Relaxed structures: Be on InAs(110)

The contact is strained to fit the semiconductor's face, in one or more orientations, and the learned potential PET-MAD chose the terminations. DFT then relaxed each cell, with the semiconductor's middle held.

A periodic cell with two interfaces (As42Be136In42), relaxed in r2SCAN:
220
Lattice="0 6.1079 0 -12.9569 0 0 4.3837 0.6501 44.8598" pbc="T T T"
As -10.797 1.527 1.08
As -6.478 1.527 1.08
As -2.16 1.527 1.08
In -8.638 6.108 1.08
In -4.319 6.108 1.08
In 0 6.108 1.08
In -10.797 3.054 3.239
In -6.478 3.054 3.239
In -2.159 3.054 3.239
As -8.638 4.581 3.239
As -4.319 4.581 3.239
As 0 4.581 3.239
As -10.797 1.527 5.399
As -6.478 1.527 5.399
As -2.159 1.527 5.399
In -8.638 6.108 5.399
In -4.319 6.108 5.399
In 0 6.108 5.399
As -8.642 4.582 7.549
As -0.012 4.575 7.549
In -2.164 3.044 7.575
In -10.803 3.058 7.57
In -6.486 3.054 7.568
As -4.32 4.572 7.551
As -10.818 1.537 9.73
As -6.476 1.534 9.728
In -8.656 6.144 9.688
In -4.321 6.134 9.684
In -0.005 6.129 9.688
As -2.167 1.546 9.758
As -8.687 4.467 11.724
As 0.013 4.557 11.817
In -6.476 3.085 11.889
In -2.187 3.14 11.9
As -4.343 4.642 11.866
In -10.838 2.955 11.988
As -6.643 1.518 14.017
In -8.55 5.723 13.97
In -0.047 5.944 14.007
In -4.338 6.126 14.028
As -10.686 1.302 14.101
As -2.125 1.647 14.115
Be -7.89 1.967 16.122
Be -10.225 2.352 16.106
Be -1.833 3.029 16.091
Be 1.181 0.503 16.211
Be -1.078 0.832 16.225
Be -3.388 1.203 16.209
Be -5.63 1.567 16.154
Be 0.461 2.715 16.227
Be -4.131 3.392 16.235
Be -8.699 4.135 16.179
Be -0.33 4.787 16.222
Be -6.377 3.782 16.25
Be -10.997 4.459 16.251
Be -2.618 5.109 16.253
Be -4.891 5.462 16.315
Be -7.182 5.848 16.253
Be -9.49 6.237 16.288
Be -5.942 0.274 17.998
Be -8.213 0.64 17.981
Be -10.525 1.009 17.996
Be 0.153 1.369 17.968
Be -2.135 1.707 17.989
Be -4.408 2.07 17.987
Be -6.695 2.439 17.967
Be -8.985 2.798 17.962
Be 1.68 3.157 17.983
Be -0.623 3.511 17.986
Be -2.9 3.846 18.005
Be -5.163 4.216 18.038
Be -7.473 4.594 18.019
Be -9.739 4.941 18.017
Be 0.912 5.304 18.015
Be -1.368 5.652 18.012
Be -3.639 6.007 18.037
Be -7.941 1.928 19.745
Be -10.228 2.303 19.75
Be 1.203 0.49 19.765
Be -1.079 0.841 19.764
Be -3.37 1.204 19.771
Be -5.654 1.565 19.759
Be 0.45 2.648 19.761
Be -1.841 3.005 19.758
Be -4.126 3.366 19.781
Be -6.413 3.721 19.776
Be -8.704 4.089 19.774
Be -10.991 4.444 19.779
Be -0.315 4.794 19.783
Be -2.607 5.152 19.788
Be -4.887 5.513 19.793
Be -7.176 5.883 19.776
Be -9.457 6.241 19.765
Be -8.222 0.628 21.543
Be -10.515 0.996 21.543
Be 0.159 1.346 21.537
Be -2.129 1.709 21.547
Be -4.417 2.067 21.542
Be -6.701 2.425 21.537
Be -8.988 2.79 21.534
Be 1.683 3.147 21.538
Be -0.604 3.505 21.545
Be -2.889 3.864 21.556
Be -5.177 4.225 21.56
Be -7.467 4.584 21.558
Be -9.748 4.946 21.554
Be 0.919 5.301 21.556
Be -1.364 5.66 21.561
Be -3.651 6.016 21.561
Be -5.94 6.379 21.551
Be 1.206 0.483 23.325
Be -1.081 0.846 23.329
Be -3.366 1.205 23.329
Be -5.654 1.562 23.315
Be -7.939 1.919 23.314
Be -10.227 2.281 23.309
Be 0.448 2.638 23.309
Be -1.843 2.998 23.319
Be -4.126 3.361 23.327
Be -6.413 3.712 23.321
Be -8.703 4.079 23.328
Be 1.97 4.433 23.324
Be -0.318 4.798 23.332
Be -2.604 5.155 23.344
Be -4.886 5.517 23.338
Be -7.177 5.873 23.333
Be -9.46 6.232 23.326
Be -8.226 0.621 25.111
Be 2.442 0.987 25.092
Be 0.16 1.342 25.093
Be -2.131 1.713 25.101
Be -4.417 2.068 25.09
Be -6.702 2.417 25.082
Be -8.988 2.784 25.082
Be 1.686 3.131 25.074
Be -0.602 3.507 25.093
Be -2.891 3.863 25.108
Be -5.176 4.221 25.109
Be -7.471 4.572 25.112
Be -9.746 4.932 25.108
Be 0.92 5.295 25.112
Be -1.364 5.665 25.132
Be -3.652 6.022 25.125
Be -5.94 6.377 25.107
Be -5.66 1.585 26.84
Be -10.224 2.262 26.827
Be 0.442 2.637 26.816
Be -1.842 2.993 26.842
Be -6.425 3.701 26.838
Be 1.971 4.425 26.848
Be 1.197 0.494 26.878
Be -1.064 0.875 26.907
Be -3.374 1.223 26.885
Be -7.931 1.904 26.852
Be -4.146 3.352 26.869
Be -8.709 4.055 26.892
Be -0.306 4.812 26.891
Be -2.586 5.163 26.929
Be -4.881 5.527 26.897
Be -7.187 5.861 26.902
Be -9.454 6.224 26.897
Be 1.682 3.068 28.535
Be 2.449 1.006 28.625
Be -4.447 2.061 28.634
Be -6.72 2.387 28.641
Be -9.02 2.708 28.61
Be -0.606 3.442 28.587
Be -2.936 3.831 28.583
Be -5.929 6.439 28.612
Be 0.201 1.389 28.659
Be -2.141 1.735 28.691
Be -5.189 4.215 28.652
Be -7.481 4.548 28.651
Be -9.74 4.923 28.677
Be 0.971 5.315 28.709
Be -1.312 5.712 28.748
Be -8.211 0.613 28.789
Be -3.633 6.047 28.763
In 2.224 3.708 30.829
As -4.138 5.03 30.784
As -0.119 5.182 30.809
As -8.525 5.327 30.779
In -2.042 3.296 30.899
In -6.434 3.558 30.864
In -4.297 0.563 32.9
In 0.071 0.642 32.945
In -8.595 0.736 32.968
As -6.398 2.156 33.05
As 2.191 2.219 32.992
As -2.128 2.041 33.145
As -8.582 5.246 35.106
As -4.267 5.232 35.136
As 0.074 5.23 35.128
In -6.418 3.727 35.178
In -2.102 3.731 35.171
In 2.223 3.717 35.17
In -8.578 0.639 37.287
In 0.06 0.647 37.289
In -4.257 0.655 37.292
As -6.424 2.169 37.313
As -2.095 2.177 37.313
As 2.224 2.167 37.31
In -6.414 3.704 39.461
In -2.095 3.704 39.461
In 2.224 3.704 39.461
As -8.573 5.231 39.461
As -4.254 5.231 39.461
As 0.065 5.231 39.461
In -8.573 0.65 41.621
In -4.254 0.65 41.621
In 0.065 0.65 41.621
As -6.414 2.177 41.621
As -2.095 2.177 41.621
As 2.224 2.177 41.621
In -6.414 3.704 43.78
In -2.095 3.704 43.78
In 2.224 3.704 43.78
As -8.573 5.231 43.78
As -4.254 5.231 43.78
As 0.065 5.231 43.78

A periodic cell with two interfaces (As56Be192In56), relaxed in r2SCAN:
304
Lattice="8.6379 0 0 0 12.2159 0 -2.1876 -4.3001 44.9539" pbc="T T T"
In 0 0 1.08
In 4.319 0 1.08
As 2.16 1.527 1.08
As 6.478 1.527 1.08
In 0 6.108 1.08
In 4.319 6.108 1.08
As 2.16 7.635 1.08
As 6.478 7.635 1.08
In 2.159 3.054 3.239
In 6.478 3.054 3.239
As 0 4.581 3.239
As 4.319 4.581 3.239
In 2.159 9.162 3.239
In 6.478 9.162 3.239
As 0 10.689 3.239
As 4.319 10.689 3.239
In 0 0 5.399
In 4.319 0 5.399
As 2.16 1.527 5.399
As 6.478 1.527 5.399
In 0 6.108 5.399
In 4.319 6.108 5.399
As 2.16 7.635 5.399
As 6.478 7.635 5.399
As 0.006 4.573 7.55
As 4.325 4.573 7.55
As -0.012 10.681 7.549
As 4.307 10.681 7.549
In 2.164 3.048 7.566
In 6.483 3.048 7.566
In 2.149 9.156 7.566
In 6.468 9.156 7.566
In -0.022 0.011 9.687
In 4.297 0.011 9.687
As 2.133 1.525 9.735
As 6.452 1.525 9.735
In 0.011 6.119 9.688
In 4.33 6.12 9.688
As 2.176 7.633 9.736
As 6.495 7.633 9.736
As -0.078 4.554 11.82
As 4.241 4.554 11.82
As 0.065 10.663 11.821
As 4.384 10.663 11.821
In 2.089 3.051 11.908
In 6.409 3.051 11.908
In 2.217 9.159 11.91
In 6.536 9.159 11.91
In 0.402 -0.116 13.957
In 4.721 -0.116 13.957
In -0.419 5.99 13.957
In 3.9 5.99 13.957
As 2.581 1.547 14.08
As 6.9 1.547 14.08
As 1.722 7.653 14.079
As 6.041 7.653 14.079
Be 2.679 2.824 16.057
Be 6.998 2.824 16.057
Be 1.624 8.931 16.056
Be 5.943 8.931 16.056
Be 0.524 -1.307 16.197
Be 2.682 -1.33 16.217
Be 4.843 -1.307 16.197
Be 7.001 -1.33 16.217
Be -0.568 0.723 16.232
Be 1.576 0.729 16.153
Be 3.751 0.723 16.231
Be 5.895 0.729 16.153
Be 0.521 2.818 16.207
Be 4.84 2.818 16.207
Be -0.538 4.802 16.197
Be 1.622 4.779 16.218
Be 3.78 4.802 16.197
Be 5.941 4.779 16.218
Be 0.552 6.831 16.23
Be 2.727 6.837 16.155
Be 4.871 6.831 16.23
Be 7.046 6.837 16.155
Be -0.536 8.926 16.207
Be 3.783 8.926 16.207
Be -0.552 -0.565 18.006
Be 1.611 -0.56 17.997
Be 3.767 -0.565 18.006
Be 5.93 -0.56 17.997
Be 0.521 1.487 17.975
Be 2.68 1.492 17.978
Be 4.84 1.487 17.975
Be 6.999 1.492 17.978
Be -0.554 3.518 17.982
Be 1.598 3.51 17.991
Be 3.765 3.518 17.982
Be 5.917 3.51 17.991
Be 0.536 5.543 18.007
Be 2.692 5.548 17.997
Be 4.855 5.543 18.007
Be 7.011 5.548 17.997
Be -0.537 7.595 17.975
Be 1.624 7.6 17.978
Be 3.782 7.595 17.975
Be 5.943 7.6 17.978
Be 0.537 9.626 17.982
Be 2.705 9.618 17.991
Be 4.856 9.626 17.982
Be 7.024 9.618 17.991
Be 0.527 -1.299 19.785
Be 2.688 -1.299 19.794
Be 4.846 -1.299 19.785
Be 7.007 -1.299 19.794
Be -0.551 0.734 19.777
Be 1.602 0.734 19.766
Be 3.767 0.734 19.777
Be 5.921 0.734 19.766
Be 0.53 2.777 19.781
Be 2.69 2.784 19.762
Be 4.848 2.777 19.781
Be 7.009 2.784 19.762
Be -0.543 4.809 19.785
Be 1.615 4.809 19.794
Be 3.776 4.809 19.785
Be 5.934 4.809 19.794
Be 0.535 6.842 19.777
Be 2.701 6.843 19.767
Be 4.854 6.842 19.777
Be 7.02 6.843 19.767
Be -0.546 8.885 19.782
Be 1.613 8.891 19.762
Be 3.773 8.885 19.782
Be 5.932 8.891 19.762
Be -0.551 -0.557 21.569
Be 1.61 -0.556 21.576
Be 3.768 -0.557 21.569
Be 5.929 -0.556 21.576
Be 0.526 1.48 21.555
Be 2.686 1.482 21.568
Be 4.845 1.48 21.555
Be 7.005 1.482 21.568
Be -0.549 3.519 21.564
Be 1.607 3.519 21.568
Be 3.77 3.519 21.564
Be 5.926 3.519 21.568
Be 0.534 5.551 21.569
Be 2.692 5.552 21.576
Be 4.853 5.551 21.569
Be 7.011 5.552 21.576
Be -0.543 7.588 21.555
Be 1.616 7.59 21.568
Be 3.776 7.588 21.555
Be 5.935 7.59 21.568
Be 0.532 9.627 21.564
Be 2.696 9.627 21.568
Be 4.851 9.627 21.564
Be 7.015 9.627 21.568
Be 0.531 2.777 23.344
Be 2.691 2.778 23.348
Be 4.85 2.777 23.344
Be 7.01 2.778 23.348
Be -0.548 8.885 23.344
Be 1.611 8.886 23.348
Be 3.771 8.885 23.344
Be 5.93 8.886 23.348
Be 0.524 -1.297 23.35
Be 2.688 -1.293 23.363
Be 4.843 -1.297 23.35
Be 7.007 -1.293 23.363
Be -0.55 0.74 23.356
Be 1.604 0.742 23.36
Be 3.769 0.74 23.356
Be 5.923 0.742 23.36
Be -0.542 4.811 23.35
Be 1.614 4.815 23.363
Be 3.777 4.811 23.35
Be 5.933 4.815 23.363
Be 0.533 6.848 23.356
Be 2.698 6.85 23.36
Be 4.852 6.848 23.356
Be 7.017 6.85 23.36
Be -0.554 -0.55 25.14
Be 3.765 -0.55 25.14
Be 0.526 1.49 25.129
Be 4.845 1.49 25.129
Be -0.549 3.518 25.129
Be 1.609 3.522 25.134
Be 3.77 3.518 25.129
Be 5.928 3.522 25.134
Be 0.536 5.558 25.14
Be 4.855 5.558 25.14
Be -0.543 7.598 25.129
Be 3.776 7.598 25.129
Be 0.531 9.626 25.129
Be 2.692 9.63 25.134
Be 4.85 9.626 25.129
Be 7.011 9.63 25.134
Be 1.606 -0.552 25.163
Be 5.925 -0.552 25.163
Be 2.686 1.487 25.166
Be 7.005 1.487 25.166
Be 2.695 5.556 25.163
Be 7.014 5.556 25.163
Be 1.616 7.595 25.167
Be 5.935 7.595 25.167
Be 0.518 -1.3 26.901
Be 4.837 -1.3 26.901
Be -0.553 0.748 26.942
Be 3.766 0.748 26.942
Be 0.539 2.801 26.902
Be 2.691 2.78 26.941
Be 4.858 2.801 26.902
Be 7.01 2.78 26.941
Be -0.536 4.808 26.901
Be 3.783 4.808 26.901
Be 0.535 6.856 26.943
Be 4.854 6.856 26.943
Be -0.557 8.909 26.902
Be 1.609 8.887 26.941
Be 3.762 8.909 26.902
Be 5.928 8.887 26.941
Be 2.681 -1.296 26.95
Be 7 -1.296 26.95
Be 1.604 0.743 26.969
Be 5.923 0.743 26.969
Be 1.62 4.813 26.951
Be 5.938 4.813 26.951
Be 2.697 6.851 26.968
Be 7.016 6.851 26.968
Be 0.522 -2.598 28.729
Be 2.685 -2.612 28.734
Be 4.841 -2.598 28.729
Be 7.004 -2.612 28.734
Be -0.573 -0.539 28.685
Be 3.745 -0.539 28.685
Be 0.516 1.551 28.671
Be 4.836 1.551 28.671
Be -0.54 3.51 28.729
Be 1.616 3.497 28.733
Be 3.779 3.51 28.729
Be 5.935 3.497 28.733
Be 0.554 5.569 28.687
Be 4.873 5.569 28.687
Be -0.535 7.66 28.671
Be 3.784 7.66 28.671
Be 1.588 -0.553 28.79
Be 5.907 -0.553 28.79
Be 2.712 5.556 28.79
Be 7.031 5.556 28.79
Be 2.682 1.507 28.885
Be 7.002 1.507 28.885
Be 1.62 7.615 28.885
Be 5.939 7.615 28.885
As 2.551 0.275 30.891
As 6.87 0.275 30.891
As 1.738 6.379 30.889
As 6.057 6.379 30.889
In 0.363 -1.368 30.983
In 4.682 -1.368 30.983
In -0.393 4.737 30.984
In 3.926 4.737 30.984
In 2.051 1.796 33.04
In 6.37 1.796 33.04
In 2.23 7.903 33.038
In 6.549 7.903 33.038
As 0.074 -2.81 33.127
As 4.393 -2.81 33.127
As -0.113 3.298 33.13
As 4.207 3.298 33.13
As 2.118 0.276 35.217
As 6.437 0.276 35.217
As 2.155 6.385 35.217
As 6.474 6.385 35.217
In -0.035 -1.239 35.256
In 4.284 -1.239 35.256
In -0.011 4.87 35.258
In 4.308 4.87 35.258
As -0.034 -2.78 37.402
As 4.285 -2.78 37.402
In 2.142 1.8 37.385
In 6.461 1.8 37.385
As -0.015 3.327 37.402
As 4.304 3.327 37.402
In 2.127 7.909 37.385
In 6.446 7.909 37.385
In -0.028 -1.246 39.555
In 4.291 -1.246 39.555
As 2.131 0.281 39.555
As 6.45 0.281 39.555
In -0.028 4.862 39.555
In 4.291 4.862 39.555
As 2.131 6.389 39.555
As 6.45 6.389 39.555
As -0.028 -2.773 41.715
As 4.291 -2.773 41.715
In 2.131 1.808 41.715
In 6.45 1.808 41.715
As -0.028 3.335 41.715
As 4.291 3.335 41.715
In 2.131 7.916 41.715
In 6.45 7.916 41.715
In -0.028 -1.246 43.874
In 4.291 -1.246 43.874
As 2.131 0.281 43.874
As 6.45 0.281 43.874
In -0.028 4.862 43.874
In 4.291 4.862 43.874
As 2.131 6.389 43.874
As 6.45 6.389 43.874
